Relaxed structures: Zn0.25Mg0.75S0.4375Te0.5625/Zn0.3125Mg0.6875Se0.0625Te0.9375 on ZnTe(001)

Each layer is strained to the substrate's lattice, and an alloy is one quasirandom cell.

Bulk Zn0.3125Mg0.6875Se0.0625Te0.9375, strained in its (001) plane (11 Mg, 1 Se, 15 Te and 5 Zn atoms), relaxed in r2SCAN+rVV10:
32
Lattice="8.6083 0 0 0 8.6083 0 0 0 13.1511" pbc="T T T"
Mg 4.357 0.013 0.89
Mg 8.588 0.002 0.878
Mg 4.308 4.304 0.854
Zn 8.58 4.284 0.892
Te 2.084 4.251 2.462
Te 6.505 4.304 2.534
Te 2.173 0.083 2.568
Te 6.465 8.605 2.657
Zn 2.155 2.214 4.13
Zn 6.465 2.196 4.125
Mg 2.179 6.428 4.136
Zn 6.466 6.41 4.123
Te 0 2.192 5.649
Te 4.322 2.238 5.684
Te 8.549 6.415 5.708
Te 4.404 6.354 5.766
Mg 4.33 0.007 7.335
Mg 8.607 0.005 7.315
Zn 4.397 4.273 7.388
Mg 8.48 4.296 7.446
Te 2.228 4.296 8.923
Se 6.373 4.295 8.937
Te 2.149 0.008 9.02
Te 6.481 0.005 9.045
Mg 6.438 2.297 10.567
Mg 6.448 6.309 10.57
Mg 2.124 2.185 10.707
Mg 2.133 6.426 10.681
Te 4.332 2.155 12.32
Te 4.328 6.466 12.327
Te 8.543 2.232 12.385
Te 8.567 6.36 12.397

A superlattice of the two layers (33 Mg, 11 S, 1 Se, 36 Te and 15 Zn atoms), relaxed in r2SCAN:
96
Lattice="8.6083 0 0 0 8.6083 0 0 0 37.3421" pbc="T T T"
Mg 4.488 4.238 0.662
Mg 8.405 4.205 0.742
Mg 4.318 0.115 0.803
Mg 8.59 0.149 0.933
S 2.208 0.161 2.148
S 6.397 0.143 2.167
Te 2.176 4.213 2.16
S 6.411 4.174 2.177
Mg 6.43 6.457 3.267
Zn 6.314 2.154 3.511
Mg 2.17 6.686 3.45
Zn 2.322 2.031 3.644
S 4.363 2.161 4.941
Te 8.574 2.075 4.952
Te 8.552 6.537 5.025
Te 4.356 6.428 5.051
Zn 4.332 4.109 6.355
Mg 4.495 0.198 6.482
Mg 0.041 4.283 6.573
Mg 8.426 0.028 6.808
Te 2.267 0.03 8.141
S 6.344 0.016 8.108
Te 2.332 4.215 8.115
Te 6.338 4.277 8.067
Mg 6.258 1.963 9.584
Mg 6.231 6.641 9.578
Zn 2.376 2.118 9.72
Mg 2.368 6.434 9.815
Te 0.037 2.102 10.998
S 4.317 2.081 11.094
S 4.385 6.522 11.219
Te 8.533 6.519 11.175
Mg 4.495 4.253 12.328
Mg 4.303 0.059 12.565
Mg 8.406 4.222 12.689
Mg 0.003 0.112 12.876
Te 2.252 4.223 13.94
S 2.236 0.113 14.001
S 6.37 0.113 13.983
S 6.334 4.185 13.978
Mg 6.406 6.451 15.109
Zn 6.289 2.14 15.295
Mg 2.185 6.638 15.307
Zn 2.325 2.037 15.41
S 4.343 2.105 16.71
Te 8.565 2.149 16.75
Te 8.55 6.402 16.873
Te 4.362 6.491 16.914
Mg 4.325 4.066 18.214
Mg 4.361 0.234 18.323
Zn 8.577 4.227 18.403
Mg 8.569 0.012 18.51
Te 2.134 4.197 19.908
Te 6.468 4.256 20.002
Te 2.218 0.098 20.073
Te 6.4 0.027 20.179
Zn 2.154 2.212 21.645
Mg 2.21 6.393 21.58
Zn 6.434 6.397 21.589
Zn 6.462 2.201 21.662
Te 0.003 2.191 23.171
Te 4.315 2.241 23.219
Te 8.555 6.412 23.152
Te 4.394 6.354 23.274
Mg 8.601 8.597 24.815
Mg 4.324 0.007 24.86
Zn 4.391 4.278 24.916
Mg 8.47 4.31 24.936
Te 2.21 4.302 26.435
Se 6.379 4.294 26.456
Te 2.138 8.607 26.543
Te 6.482 0.003 26.565
Mg 6.445 2.3 28.099
Mg 6.444 6.303 28.093
Mg 2.139 2.192 28.219
Mg 2.143 6.414 28.212
Te 4.333 2.178 29.868
Te 8.558 2.252 29.908
Te 8.567 6.341 29.902
Te 4.33 6.439 29.863
Mg 8.586 8.601 31.497
Mg 4.324 0.002 31.552
Mg 4.32 4.311 31.602
Zn 8.578 4.294 31.6
Te 2.131 0.029 33.218
Te 2.071 4.275 33.201
Te 6.525 4.351 33.285
Te 6.476 8.586 33.269
Zn 6.472 2.145 34.754
Zn 2.112 2.158 34.771
Mg 2.102 6.454 34.91
Zn 6.497 6.499 34.885
Te 4.306 2.142 36.252
Te 8.583 2.116 36.323
Te 4.384 6.506 36.467
Te 8.517 6.522 36.598
